Relaxed structures from a DFT study of these cases:
- (2,4-dimethylpentadienyl)(ethylcyclopentadienyl)ruthenium adsorbed on a full inhibitor layer of acetylacetone (enol) (bound by Hacac + NH2* → C5H7O2* + NH3; 3.4 per nm²) on amorphous Si3N4 with 4.3 NH2 and 4.3 NH per nm²
- the reaction N-H* + Ru(EtCp)(dmpd) → N-Ru(EtCp)* + Hdmpd (Ru(EtCp)(dmpd) = (2,4-dimethylpentadienyl)(ethylcyclopentadienyl)ruthenium) at a full inhibitor layer of acetylacetone (enol) (bound by Hacac + NH2* → C5H7O2* + NH3; 3.4 per nm²) on amorphous Si3N4 with 4.3 NH2 and 4.3 NH per nm²
- the reaction [C5H7O2]* + Ru(EtCp)(dmpd) → dmpd* + [C5H7O2]Ru(EtCp) (Ru(EtCp)(dmpd) = (2,4-dimethylpentadienyl)(ethylcyclopentadienyl)ruthenium) at a full inhibitor layer of acetylacetone (enol) (bound by Hacac + NH2* → C5H7O2* + NH3; 3.4 per nm²) on amorphous Si3N4 with 4.3 NH2 and 4.3 NH per nm²
- the reaction N-H* + Ru(EtCp)(dmpd) → N-Ru(dmpd)* + EtCpH (Ru(EtCp)(dmpd) = (2,4-dimethylpentadienyl)(ethylcyclopentadienyl)ruthenium) at a full inhibitor layer of acetylacetone (enol) (bound by Hacac + NH2* → C5H7O2* + NH3; 3.4 per nm²) on amorphous Si3N4 with 4.3 NH2 and 4.3 NH per nm²
- (2,4-dimethylpentadienyl)(ethylcyclopentadienyl)ruthenium adsorbed on a full inhibitor layer of acetylacetone (enol) (bound by Hacac + NH2* → C5H7O2* + NH3; 3.4 per nm²), less one molecule per cell, on amorphous Si3N4 with 4.3 NH2 and 4.3 NH per nm²
- the reaction N-H* + Ru(EtCp)(dmpd) → N-Ru(EtCp)* + Hdmpd (Ru(EtCp)(dmpd) = (2,4-dimethylpentadienyl)(ethylcyclopentadienyl)ruthenium) at a full inhibitor layer of acetylacetone (enol) (bound by Hacac + NH2* → C5H7O2* + NH3; 3.4 per nm²), less one molecule per cell, on amorphous Si3N4 with 4.3 NH2 and 4.3 NH per nm²
- the reaction N-H* + Ru(EtCp)(dmpd) → N-Ru(dmpd)* + EtCpH (Ru(EtCp)(dmpd) = (2,4-dimethylpentadienyl)(ethylcyclopentadienyl)ruthenium) at a full inhibitor layer of acetylacetone (enol) (bound by Hacac + NH2* → C5H7O2* + NH3; 3.4 per nm²), less one molecule per cell, on amorphous Si3N4 with 4.3 NH2 and 4.3 NH per nm²
- the reaction [C5H7O2]* + Ru(EtCp)(dmpd) → dmpd* + [C5H7O2]Ru(EtCp) (Ru(EtCp)(dmpd) = (2,4-dimethylpentadienyl)(ethylcyclopentadienyl)ruthenium) at a full inhibitor layer of acetylacetone (enol) (bound by Hacac + NH2* → C5H7O2* + NH3; 3.4 per nm²), less one molecule per cell, on amorphous Si3N4 with 4.3 NH2 and 4.3 NH per nm²

They can include metastable forms and reference structures, such as a clean host or a free molecule. Learned potentials proposed many of the starting structures, and made any amorphous part.

A slab (C34H68N42O8RuSi31), relaxed in r2SCAN+rVV10 with the first 39 atoms held:
184
Lattice="10.7284 0 0 0.5929 10.8538 0 0 0 30" pbc="T T F"
H 2.188 4.547 6
H 5.754 2.33 6.18
H 10.494 4.261 6.169
H 3.997 7.335 6.398
H 6.981 8.052 6.418
H 3.483 2.948 6.589
H 6.258 10.457 6.727
H 5.228 4.859 6.786
Si 1.007 4.577 6.898
H 1.956 8.568 7.009
H 10.335 1.802 7.178
N 3.734 6.919 7.282
Si 5.192 1.868 7.478
N 3.711 2.662 7.536
N 8.811 6.255 7.483
H 2.967 10.382 7.474
N 5.474 0.144 7.553
H 8.732 0.884 7.606
H 11.187 8.916 7.608
N 0.959 6.191 7.706
Si 7.428 7.49 7.714
N 8.138 0.096 7.828
Si 4.791 5.75 7.882
Si 2.231 7.385 7.867
N 10.335 8.554 8.019
N 1.193 3.546 8.275
Si 10.277 6.88 8.401
N 3.258 10.443 8.433
Si 10.619 2.415 8.501
N 6.178 6.616 8.522
Si 6.697 0.455 8.707
N 6.376 2.136 8.839
Si 2.889 3.427 8.774
Si 9.291 9.658 8.783
Si 8.696 4.95 8.914
N 7.897 8.588 8.904
N 9.094 3.269 8.985
N 3.942 4.813 9.137
N 2.371 7.853 9.543
N 0.545 1.133 9.549
Si 2.265 0.798 9.614
Si 3.489 9.265 9.637
Si 7.496 3.026 9.839
N 9.794 5.967 9.786
N 7.275 4.739 9.897
N 3.067 2.274 10.006
N 4.987 8.64 10.02
Si 6.646 8.92 10.044
Si 6.427 6.2 10.216
N 7.116 10.531 10.348
N 9.66 10.512 10.311
Si 3.931 5.098 10.823
N 3.432 10.571 10.806
Si 10.541 0.258 10.889
Si 1.966 7.075 11.108
N 7.049 7.586 11.092
N 5.014 6.292 11.244
N 2.313 5.343 11.319
Si 10.026 5.755 11.448
N 7.775 2.436 11.45
Si 8.444 10.344 11.511
Si 3.665 2.451 11.62
N 4.654 3.793 11.598
Si 4.707 7.955 11.634
N 0.979 9.686 11.633
N 11.107 7.057 11.737
N 10.515 4.111 11.779
N 3.04 7.99 12.143
N 4.755 1.271 12.197
N 10.499 1.365 12.241
Si 9.43 2.767 12.281
Si 1.417 4.229 12.336
Si 4.396 10.703 12.263
Si 10.655 8.568 12.43
N 8.972 8.862 12.366
Si 6.454 1.719 12.528
H 5.101 4.062 12.464
N 8.728 6.031 12.532
Si 7.933 7.516 12.521
N 2.223 2.706 12.599
N 5.292 9.279 12.605
N 7.431 0.391 12.912
Si 2.158 9.352 12.869
Si 1.27 1.369 13.2
H 8.535 5.287 13.199
N 2.953 10.837 13.311
H 5.328 9.088 13.609
O 6.263 2.869 13.72
H 3.693 5.969 13.666
H 7.755 10.655 13.691
N 9.055 3.247 13.872
O 1.187 4.867 13.886
O 7.001 7.588 13.917
N 0.881 8.77 13.883
H 3.775 4.259 14.16
H 9.786 3.712 14.406
H 8.598 2.575 14.471
H 6.261 5.217 14.501
C 3.488 5.266 14.477
H 1.015 8.061 14.593
O 0.698 1.595 14.744
C 2.046 5.255 14.825
H 10.096 10.751 14.802
O 5.536 0.259 14.914
C 6.28 3.147 15.021
H 9.347 8.491 14.952
H 9.288 6.733 15.071
O 4.429 8.138 15.094
C 7.396 7.705 15.193
H 3.312 1.774 15.263
C 6.602 4.572 15.312
H 4.084 5.552 15.336
H 7.687 4.689 15.399
C 8.854 7.658 15.458
C 9.203 0.123 15.826
H 9.03 1.198 15.875
C 1.341 1.294 15.892
C 5.658 0.891 15.966
C 6.04 2.278 16.039
C 2.631 2 16.088
H 2.452 3.079 16.084
C 1.641 5.604 16.076
C 5.064 7.969 16.134
H 8.878 10.447 16.078
O 10.119 4.862 16.153
C 6.503 7.84 16.21
H 6.159 4.892 16.253
H 9.068 7.741 16.52
C 0.331 5.465 16.677
H 2.421 5.985 16.72
C 0.826 0.44 16.805
C 10.876 10.582 16.794
H 3.1 1.726 17.03
H 6.106 2.711 17.029
H 6.937 7.844 17.203
H 5.033 10.494 17.178
C 5.363 0.211 17.281
H 9.319 2.861 17.316
H 3.31 8.234 17.35
C 4.33 7.864 17.455
H 6.76 10.358 17.501
O 10.67 9.699 17.63
H 1.442 0.236 17.673
H 4.299 6.813 17.762
H 10.85 7.205 17.898
C 10.917 6.118 18.028
H 5.286 0.915 18.108
C 8.59 2.82 18.111
H 7.983 4.957 18.246
H 4.85 8.401 18.25
C 7.901 3.95 18.626
H 10.039 5.747 18.551
H 1.073 5.935 18.641
H 8.558 0.664 18.703
C 8.194 1.67 18.856
H 0.971 2.619 19.033
C 7.076 3.497 19.709
H 0.405 0.366 19.761
C 7.252 2.081 19.854
C 0.592 3.069 19.949
Ru 9.176 3.136 20.214
H 1.068 4.008 20.197
H 6.412 4.111 20.302
H 7.981 10.147 20.268
H 5.519 0.968 20.379
C 0.498 0.671 20.804
C 6.502 1.204 20.809
C 0.207 2.14 20.963
H 1.525 0.458 21.122
H 10.76 5.214 21.113
C 7.812 10.76 21.156
C 9.751 4.891 21.332
H 10.555 0.049 21.397
H 9.044 5.716 21.389
H 8.193 0.116 21.601
H 6.295 1.776 21.719
H 7.228 10.169 21.863
C 10.142 2.551 22.079
C 9.49 3.812 22.232
H 9.815 1.76 22.749
H 7.621 4.595 22.935
C 8.411 3.924 23.275
H 7.967 2.956 23.513
H 8.82 4.346 24.198

A slab (C34H68N42O8RuSi31), relaxed in r2SCAN+rVV10 with the first 39 atoms held:
184
Lattice="10.7284 0 0 0.5929 10.8538 0 0 0 30" pbc="T T F"
H 2.188 4.547 6
H 5.754 2.33 6.18
H 10.494 4.261 6.169
H 3.997 7.335 6.398
H 6.981 8.052 6.418
H 3.483 2.948 6.589
H 6.258 10.457 6.727
H 5.228 4.859 6.786
Si 1.007 4.577 6.898
H 1.956 8.568 7.009
H 10.335 1.802 7.178
N 3.734 6.919 7.282
Si 5.192 1.868 7.478
N 3.711 2.662 7.536
N 8.811 6.255 7.483
H 2.967 10.382 7.474
N 5.474 0.144 7.553
H 8.732 0.884 7.606
H 11.187 8.916 7.608
N 0.959 6.191 7.706
Si 7.428 7.49 7.714
N 8.138 0.096 7.828
Si 4.791 5.75 7.882
Si 2.231 7.385 7.867
N 10.335 8.554 8.019
N 1.193 3.546 8.275
Si 10.277 6.88 8.401
N 3.258 10.443 8.433
Si 10.619 2.415 8.501
N 6.178 6.616 8.522
Si 6.697 0.455 8.707
N 6.376 2.136 8.839
Si 2.889 3.427 8.774
Si 9.291 9.658 8.783
Si 8.696 4.95 8.914
N 7.897 8.588 8.904
N 9.094 3.269 8.985
N 3.942 4.813 9.137
N 2.371 7.853 9.543
Si 2.263 0.798 9.611
N 0.542 1.133 9.553
Si 3.488 9.264 9.637
Si 7.496 3.026 9.84
N 9.793 5.966 9.788
N 7.276 4.739 9.897
N 3.07 2.272 10.001
N 4.987 8.639 10.017
Si 6.646 8.919 10.043
Si 6.428 6.201 10.215
N 7.116 10.531 10.348
N 9.66 10.506 10.319
Si 3.932 5.101 10.822
N 3.428 10.572 10.802
Si 10.542 0.253 10.897
Si 1.964 7.078 11.108
N 7.057 7.583 11.085
N 5.016 6.293 11.244
N 2.313 5.345 11.317
N 7.777 2.44 11.454
Si 10.023 5.758 11.453
Si 8.44 10.341 11.518
Si 3.668 2.453 11.614
N 4.659 3.794 11.593
Si 4.703 7.956 11.633
N 0.975 9.684 11.65
N 11.104 7.059 11.74
N 10.514 4.115 11.787
N 3.039 7.992 12.139
N 4.755 1.273 12.198
N 10.504 1.363 12.251
Si 9.436 2.767 12.288
Si 1.421 4.23 12.336
Si 4.393 10.705 12.252
Si 10.65 8.566 12.446
N 8.963 8.861 12.387
Si 6.454 1.726 12.527
H 5.091 4.063 12.467
N 8.728 6.035 12.545
Si 7.921 7.515 12.526
N 2.227 2.707 12.587
N 5.301 9.289 12.585
N 7.421 0.393 12.917
Si 2.159 9.343 12.883
Si 1.283 1.371 13.199
H 8.535 5.291 13.21
N 2.957 10.832 13.308
H 5.336 9.098 13.586
O 6.232 2.852 13.737
H 3.744 5.865 13.693
H 7.746 10.658 13.697
N 9.063 3.223 13.884
O 1.208 4.863 13.888
O 6.938 7.568 13.888
N 0.881 8.758 13.896
H 3.789 4.152 14.183
H 9.783 3.71 14.414
H 8.64 2.529 14.485
C 3.521 5.164 14.501
H 6.317 5.199 14.472
H 1.017 8.047 14.603
H 9.55 0.025 14.725
O 0.769 1.623 14.76
C 2.077 5.185 14.843
O 4.283 8.101 14.92
C 6.361 3.14 15.029
H 9.233 8.402 15.005
O 5.612 0.226 15.054
H 3.415 1.667 15.222
H 9.117 6.658 15.228
C 7.248 7.676 15.187
C 6.655 4.575 15.298
H 7.735 4.708 15.411
H 4.119 5.434 15.364
C 8.688 7.615 15.534
C 9.272 0.107 15.775
C 1.437 1.223 15.866
H 9.077 1.162 15.977
C 4.866 8.012 16
H 8.966 10.381 15.973
C 5.928 0.866 16.059
C 2.759 1.869 16.073
C 6.258 2.27 16.067
H 2.625 2.952 16.146
O 10.124 4.877 16.133
C 1.676 5.518 16.099
C 6.293 7.813 16.149
H 6.187 4.905 16.223
H 8.852 7.755 16.599
C 0.921 0.318 16.726
C 0.344 5.464 16.663
C 10.967 10.472 16.671
H 2.463 5.854 16.761
H 3.238 1.507 16.98
H 6.436 2.707 17.042
H 3.021 8.268 17.069
H 6.672 7.818 17.163
C 4.08 8.134 17.287
H 6.341 10.012 17.337
C 5.968 0.216 17.42
O 10.775 9.518 17.428
H 9.824 2.793 17.469
H 1.548 0.029 17.562
H 10.796 7.272 17.745
H 6.952 0.362 17.873
H 4.227 7.25 17.915
H 4.437 8.989 17.868
C 10.904 6.204 17.963
H 5.249 0.704 18.087
C 9.123 2.655 18.279
H 8.127 4.646 18.354
H 10.035 5.845 18.51
H 1.065 6.107 18.588
C 8.241 3.657 18.769
H 9.493 0.552 18.944
C 8.955 1.48 19.068
H 1.491 3.216 19.151
H 1.53 0.947 19.843
C 7.523 3.092 19.878
C 7.959 1.74 20.063
C 1.029 3.561 20.074
H 1.29 4.578 20.332
Ru 9.651 3.153 20.365
H 6.759 3.589 20.459
H 6.506 0.286 20.563
H 9.301 9.936 20.622
C 1.461 1.193 20.904
C 7.381 0.756 21.032
C 0.866 2.563 21.082
H 10.752 5.536 21.24
H 2.475 1.166 21.316
H 0.874 0.418 21.398
C 9.847 4.993 21.477
H 8.973 5.637 21.549
C 8.946 10.523 21.472
H 7.001 1.299 21.902
H 9.225 0.111 21.958
C 10.752 2.792 22.213
H 8.47 9.837 22.174
C 9.848 3.885 22.38
H 10.614 1.95 22.886
H 7.868 4.25 23.119
C 8.787 3.758 23.44
H 8.562 2.715 23.672
H 9.114 4.248 24.362

A slab (C34H68N42O8RuSi31), relaxed in r2SCAN+rVV10 with the first 39 atoms held:
184
Lattice="10.7284 0 0 0.5929 10.8538 0 0 0 30" pbc="T T F"
H 2.188 4.547 6
H 5.754 2.33 6.18
H 10.494 4.261 6.169
H 3.997 7.335 6.398
H 6.981 8.052 6.418
H 3.483 2.948 6.589
H 6.258 10.457 6.727
H 5.228 4.859 6.786
Si 1.007 4.577 6.898
H 1.956 8.568 7.009
H 10.335 1.802 7.178
N 3.734 6.919 7.282
Si 5.192 1.868 7.478
N 3.711 2.662 7.536
N 8.811 6.255 7.483
H 2.967 10.382 7.474
N 5.474 0.144 7.553
H 8.732 0.884 7.606
H 11.187 8.916 7.608
N 0.959 6.191 7.706
Si 7.428 7.49 7.714
N 8.138 0.096 7.828
Si 4.791 5.75 7.882
Si 2.231 7.385 7.867
N 10.335 8.554 8.019
N 1.193 3.546 8.275
Si 10.277 6.88 8.401
N 3.258 10.443 8.433
Si 10.619 2.415 8.501
N 6.178 6.616 8.522
Si 6.697 0.455 8.707
N 6.376 2.136 8.839
Si 2.889 3.427 8.774
Si 9.291 9.658 8.783
Si 8.696 4.95 8.914
N 7.897 8.588 8.904
N 9.094 3.269 8.985
N 3.942 4.813 9.137
N 2.371 7.853 9.543
N 0.545 1.133 9.549
Si 2.266 0.798 9.614
Si 3.489 9.265 9.637
Si 7.495 3.026 9.839
N 9.794 5.966 9.786
N 7.275 4.739 9.896
N 3.068 2.274 10.005
N 4.987 8.639 10.02
Si 6.646 8.92 10.044
Si 6.427 6.2 10.215
N 7.115 10.531 10.347
N 9.66 10.513 10.311
Si 3.931 5.099 10.823
N 3.433 10.571 10.806
Si 10.542 0.257 10.889
Si 1.966 7.076 11.108
N 7.051 7.585 11.09
N 5.014 6.292 11.244
N 2.313 5.343 11.32
Si 10.026 5.755 11.449
N 7.775 2.436 11.45
Si 8.443 10.345 11.511
Si 3.666 2.452 11.619
N 4.655 3.793 11.598
Si 4.706 7.955 11.635
N 0.979 9.684 11.631
N 11.107 7.057 11.737
N 10.515 4.111 11.78
N 3.039 7.99 12.143
N 4.756 1.271 12.196
N 10.501 1.363 12.242
Si 9.431 2.766 12.282
Si 1.417 4.229 12.336
Si 4.397 10.703 12.262
Si 10.655 8.569 12.431
N 8.971 8.862 12.366
Si 6.454 1.721 12.528
H 5.097 4.063 12.466
N 8.727 6.031 12.532
Si 7.932 7.516 12.521
N 2.224 2.707 12.598
N 5.292 9.279 12.604
N 7.429 0.392 12.913
Si 2.158 9.352 12.87
Si 1.272 1.37 13.2
H 8.534 5.288 13.201
N 2.953 10.837 13.31
H 5.329 9.089 13.609
O 6.258 2.867 13.724
H 3.694 5.97 13.692
H 7.751 10.656 13.691
N 9.054 3.235 13.873
O 1.186 4.867 13.886
O 6.998 7.586 13.915
N 0.881 8.772 13.882
H 3.769 4.256 14.17
H 9.779 3.708 14.409
H 8.607 2.553 14.469
H 6.276 5.211 14.512
C 3.483 5.261 14.495
H 1.011 8.068 14.598
O 0.712 1.602 14.746
C 2.038 5.248 14.833
H 10.091 10.802 14.782
O 5.544 0.246 14.927
H 9.343 8.493 14.943
C 6.293 3.139 15.025
H 9.286 6.735 15.071
O 4.427 8.139 15.09
C 7.393 7.707 15.19
H 3.336 1.767 15.267
C 6.613 4.564 15.322
H 7.697 4.682 15.419
H 4.074 5.536 15.361
C 8.852 7.662 15.453
C 9.221 0.133 15.821
H 9.065 1.207 15.922
C 1.364 1.274 15.883
C 5.673 0.882 15.976
C 6.065 2.267 16.044
C 2.65 1.983 16.09
H 2.465 3.062 16.093
O 10.102 4.836 16.127
C 1.62 5.588 16.083
C 5.061 7.969 16.13
H 8.894 10.458 16.067
C 6.5 7.843 16.207
H 6.161 4.88 16.261
H 9.068 7.752 16.514
C 0.304 5.439 16.667
H 2.392 5.966 16.739
C 0.86 0.39 16.772
C 10.906 10.541 16.753
H 3.115 1.705 17.033
H 6.138 2.698 17.033
H 6.936 7.853 17.199
H 5.058 10.475 17.192
C 5.373 0.215 17.297
H 3.307 8.227 17.348
H 9.257 2.995 17.368
C 4.326 7.855 17.45
H 6.786 10.388 17.545
H 1.483 0.158 17.628
O 10.7 9.634 17.563
H 4.293 6.801 17.748
H 10.797 7.168 17.896
C 10.864 6.081 18.02
H 5.268 0.933 18.109
C 8.563 2.838 18.181
H 4.847 8.385 18.25
H 7.785 4.904 18.49
H 9.977 5.702 18.522
H 8.726 0.65 18.628
H 1.01 5.897 18.648
C 7.798 3.867 18.794
C 8.288 1.611 18.857
H 0.989 2.706 19.061
H 0.58 0.419 19.737
C 7.346 1.871 19.904
C 7.048 3.274 19.864
C 0.598 3.113 19.992
H 8.418 9.97 20.168
H 5.753 0.542 20.347
Ru 9.185 3.056 20.287
H 1.026 4.07 20.256
H 6.354 3.786 20.516
C 0.664 0.697 20.789
C 6.698 0.865 20.805
C 0.283 2.139 20.988
H 1.706 0.541 21.09
C 8.149 10.493 21.088
H 10.672 5.196 21.214
H 0.038 0.017 21.368
C 9.686 4.813 21.441
H 8.934 5.595 21.526
H 9.077 10.785 21.582
H 6.419 1.357 21.741
H 7.622 9.788 21.732
C 10.211 2.477 22.122
C 9.496 3.699 22.316
H 9.934 1.653 22.775
H 7.6 4.368 23.066
C 8.427 3.727 23.375
H 8.034 2.731 23.59
H 8.828 4.141 24.305

A slab (C20H48N42O8Si31), relaxed in r2SCAN+rVV10 with the first 39 atoms held:
149
Lattice="10.7284 0 0 0.5929 10.8538 0 0 0 27.5" pbc="T T F"
H 2.188 4.547 6
H 5.754 2.33 6.18
H 10.494 4.261 6.169
H 3.997 7.335 6.398
H 6.981 8.052 6.417
H 3.483 2.948 6.589
H 6.258 10.457 6.727
H 5.228 4.859 6.786
Si 1.007 4.577 6.898
H 1.956 8.568 7.009
H 10.335 1.802 7.178
N 3.734 6.919 7.282
Si 5.192 1.868 7.478
N 3.711 2.662 7.536
N 8.811 6.255 7.483
H 2.967 10.382 7.474
N 5.474 0.144 7.553
H 8.732 0.884 7.605
H 11.187 8.916 7.608
N 0.959 6.191 7.706
Si 7.428 7.49 7.714
N 8.138 0.096 7.828
Si 4.791 5.75 7.882
Si 2.231 7.385 7.867
N 10.335 8.554 8.019
N 1.193 3.546 8.275
Si 10.277 6.88 8.401
N 3.258 10.443 8.433
Si 10.619 2.415 8.501
N 6.178 6.616 8.522
Si 6.697 0.455 8.707
N 6.376 2.136 8.839
Si 2.889 3.427 8.774
Si 9.291 9.658 8.783
Si 8.696 4.95 8.914
N 7.897 8.588 8.904
N 9.094 3.269 8.985
N 3.942 4.813 9.137
N 2.371 7.853 9.543
N 0.546 1.133 9.55
Si 2.266 0.798 9.612
Si 3.489 9.264 9.635
Si 7.496 3.026 9.837
N 9.793 5.968 9.787
N 7.275 4.738 9.896
N 3.069 2.273 10.004
N 4.987 8.638 10.017
Si 6.647 8.919 10.044
Si 6.427 6.2 10.216
N 7.116 10.531 10.348
N 9.661 10.514 10.312
Si 3.93 5.1 10.824
N 3.432 10.57 10.802
Si 10.546 0.252 10.89
Si 1.963 7.078 11.111
N 7.054 7.584 11.088
N 5.015 6.293 11.245
N 2.312 5.344 11.323
N 7.776 2.435 11.447
Si 10.023 5.755 11.45
Si 8.444 10.346 11.512
Si 3.667 2.453 11.618
N 4.656 3.795 11.599
Si 4.704 7.956 11.632
N 0.982 9.677 11.626
N 11.105 7.055 11.745
N 10.509 4.108 11.778
N 3.039 7.991 12.143
N 4.758 1.271 12.195
N 10.51 1.357 12.246
Si 9.435 2.757 12.281
Si 1.413 4.228 12.336
Si 4.399 10.702 12.254
Si 10.654 8.571 12.435
N 8.97 8.863 12.368
Si 6.456 1.723 12.526
H 5.089 4.065 12.471
N 8.723 6.031 12.536
Si 7.929 7.518 12.521
N 2.228 2.712 12.593
N 5.298 9.281 12.597
N 7.431 0.394 12.915
Si 2.159 9.354 12.87
Si 1.282 1.372 13.202
H 8.535 5.296 13.211
N 2.96 10.836 13.304
H 5.319 9.084 13.6
O 6.224 2.858 13.731
H 7.755 10.659 13.694
H 3.635 6.018 13.776
N 9.051 3.188 13.876
O 1.158 4.856 13.886
O 6.987 7.593 13.908
N 0.877 8.788 13.884
H 3.744 4.291 14.195
H 9.749 3.697 14.417
H 6.237 5.216 14.449
H 8.657 2.47 14.469
C 3.429 5.276 14.552
H 0.995 8.115 14.63
O 0.774 1.619 14.762
H 9.503 0.11 14.876
C 1.979 5.224 14.864
O 5.616 0.275 15.007
C 6.363 3.161 15.013
O 4.395 8.15 15.03
H 9.297 8.554 14.987
H 9.272 6.794 15.067
H 3.436 1.738 15.168
C 7.358 7.724 15.189
C 6.625 4.606 15.265
H 7.705 4.769 15.332
H 4.005 5.533 15.435
C 8.815 7.701 15.471
C 1.48 1.261 15.863
C 9.317 0.177 15.95
C 5.865 0.909 16.036
C 2.787 1.949 16.023
C 6.264 2.293 16.059
H 2.622 3.029 16.062
O 9.997 4.779 16.057
C 1.52 5.529 16.109
C 5.009 7.997 16.086
H 9.18 1.235 16.188
H 6.185 4.929 16.206
C 6.445 7.86 16.189
H 9.013 10.469 16.204
H 9.023 7.768 16.536
C 10.912 5.363 16.64
C 1.015 0.355 16.748
C 11.076 10.476 16.726
H 2.263 5.906 16.8
H 3.289 1.635 16.935
H 6.419 2.74 17.032
H 6.858 7.871 17.189
H 3.226 8.287 17.252
C 5.699 0.237 17.381
C 4.243 7.921 17.389
O 10.955 9.453 17.396
H 5.356 10.531 17.375
H 7.099 10.369 17.522
H 1.671 0.095 17.571
H 4.205 6.876 17.717
C 10.693 5.951 18.013
H 10.877 7.03 17.991
H 5.71 0.94 18.214
H 4.743 8.471 18.188
H 9.676 5.753 18.346
H 0.673 5.522 18.726

A slab (C29H63N43O6RuSi31), relaxed in r2SCAN+rVV10 with the first 39 atoms held:
173
Lattice="10.7284 0 0 0.5929 10.8538 0 0 0 30" pbc="T T F"
H 2.188 4.547 6
H 5.754 2.33 6.18
H 10.494 4.261 6.169
H 3.997 7.335 6.398
H 6.981 8.052 6.418
H 3.483 2.948 6.589
H 6.258 10.457 6.727
H 5.228 4.859 6.786
Si 1.007 4.577 6.898
H 1.956 8.568 7.009
H 10.335 1.802 7.178
N 3.734 6.919 7.282
Si 5.192 1.868 7.478
N 3.711 2.662 7.536
N 8.811 6.255 7.483
H 2.967 10.382 7.474
N 5.474 0.144 7.553
H 8.732 0.884 7.606
H 11.187 8.916 7.608
N 0.959 6.191 7.706
Si 7.428 7.49 7.714
N 8.138 0.096 7.828
Si 4.791 5.75 7.882
Si 2.231 7.385 7.867
N 10.335 8.554 8.019
N 1.193 3.546 8.275
Si 10.277 6.88 8.401
N 3.258 10.443 8.433
Si 10.619 2.415 8.501
N 6.178 6.616 8.522
Si 6.697 0.455 8.707
N 6.376 2.136 8.839
Si 2.889 3.427 8.774
Si 9.291 9.658 8.783
Si 8.696 4.95 8.914
N 7.897 8.588 8.904
N 9.094 3.269 8.985
N 3.942 4.813 9.137
N 2.371 7.853 9.543
N 0.548 1.138 9.547
Si 2.266 0.796 9.615
Si 3.49 9.26 9.631
Si 7.497 3.025 9.845
N 9.783 5.976 9.79
N 7.274 4.739 9.893
N 3.065 2.272 10.012
N 4.984 8.622 9.999
Si 6.641 8.923 10.037
Si 6.427 6.197 10.217
N 7.104 10.534 10.336
N 9.647 10.543 10.298
Si 3.937 5.086 10.828
N 3.433 10.561 10.806
Si 10.53 0.272 10.877
Si 1.973 7.073 11.104
N 7.036 7.591 11.102
N 5.017 6.282 11.25
N 2.317 5.342 11.312
Si 10.023 5.768 11.447
N 7.79 2.456 11.464
Si 8.433 10.356 11.499
Si 3.659 2.446 11.634
N 4.643 3.785 11.61
Si 4.721 7.947 11.621
N 0.978 9.692 11.589
N 0.389 7.058 11.739
N 10.509 4.127 11.793
N 3.048 7.995 12.137
N 4.739 1.267 12.242
N 10.489 1.369 12.239
Si 9.428 2.778 12.286
Si 1.421 4.238 12.331
N 8.985 8.873 12.311
Si 4.383 10.708 12.262
Si 10.654 8.582 12.404
H 5.127 3.983 12.484
N 8.705 6.029 12.525
Si 7.957 7.538 12.515
Si 6.461 1.751 12.561
N 2.209 2.712 12.611
N 5.265 9.281 12.586
Si 2.148 9.367 12.827
N 7.386 0.365 12.897
Si 1.255 1.373 13.201
N 2.937 10.841 13.31
H 8.884 5.603 13.429
H 5.813 9.282 13.438
H 3.759 5.951 13.718
H 7.788 10.643 13.711
N 6.218 2.844 13.853
N 9.084 3.17 13.932
O 1.207 4.921 13.856
N 0.876 8.801 13.853
O 7.173 7.822 13.954
H 6.382 5.286 14.11
H 7.077 3.237 14.228
H 9.741 3.83 14.341
H 3.763 4.304 14.351
H 9.042 2.359 14.535
H 1.005 8.072 14.541
H 5.621 2.492 14.591
C 3.47 5.333 14.573
O 0.643 1.579 14.732
C 2.003 5.442 14.779
H 10.236 10.707 14.936
C 6.725 5.736 15.044
C 6.585 7.206 14.978
H 7.781 5.481 15.164
O 6.193 10.161 15.174
H 3.255 1.657 15.401
H 4.007 5.685 15.449
O 9.892 5.947 15.385
H 8.551 0.986 15.749
C 9.106 0.048 15.862
C 1.206 1.454 15.946
H 2.454 3.161 15.882
H 6.181 5.305 15.882
C 1.482 6.088 15.86
C 5.879 7.918 15.901
C 5.636 9.347 15.918
C 2.539 2.095 16.105
C 10.81 6.395 16.077
H 8.963 10.12 16.052
H 3.634 9.902 16.311
H 2.195 6.489 16.571
H 5.168 2.434 16.722
H 5.414 7.334 16.684
H 6.677 1.441 16.775
H 8.993 3.745 16.766
C 4.573 9.826 16.873
C 0.576 0.847 16.98
C 10.012 0.174 17.056
H 2.918 1.978 17.118
H 9.536 7.79 17.1
H 4.43 4.036 17.203
C 10.526 7.351 17.207
H 4.822 10.824 17.23
C 5.983 2.066 17.329
H 0.543 8.145 17.266
H 7.947 6.051 17.617
H 4.411 9.146 17.71
C 8.736 3.975 17.789
H 1.104 0.858 17.927
C 4.861 4.493 18.084
H 4.775 5.579 18.087
O 10.247 10.572 18.142
C 8.185 5.204 18.241
H 10.561 6.804 18.155
H 7.304 0.157 18.677
C 5.769 1.668 18.686
Ru 6.745 3.584 18.667
H 9.266 2.102 18.91
C 8.876 3.111 18.921
H 6.296 10.423 19.128
C 6.396 0.411 19.227
C 4.733 3.893 19.376
C 5.088 2.528 19.603
C 7.991 5.112 19.655
C 8.416 3.811 20.083
H 6.652 0.508 20.284
H 7.604 5.892 20.294
H 4.679 5.761 20.429
H 5.06 2.194 20.637
C 4.355 4.729 20.569
H 3.266 4.743 20.689
H 8.327 2.243 21.511
C 8.501 3.322 21.493
H 4.793 4.349 21.493
H 10.663 3.154 21.551
C 9.863 3.633 22.118
H 7.706 3.782 22.087
H 10.053 4.708 22.119
H 9.914 3.277 23.148
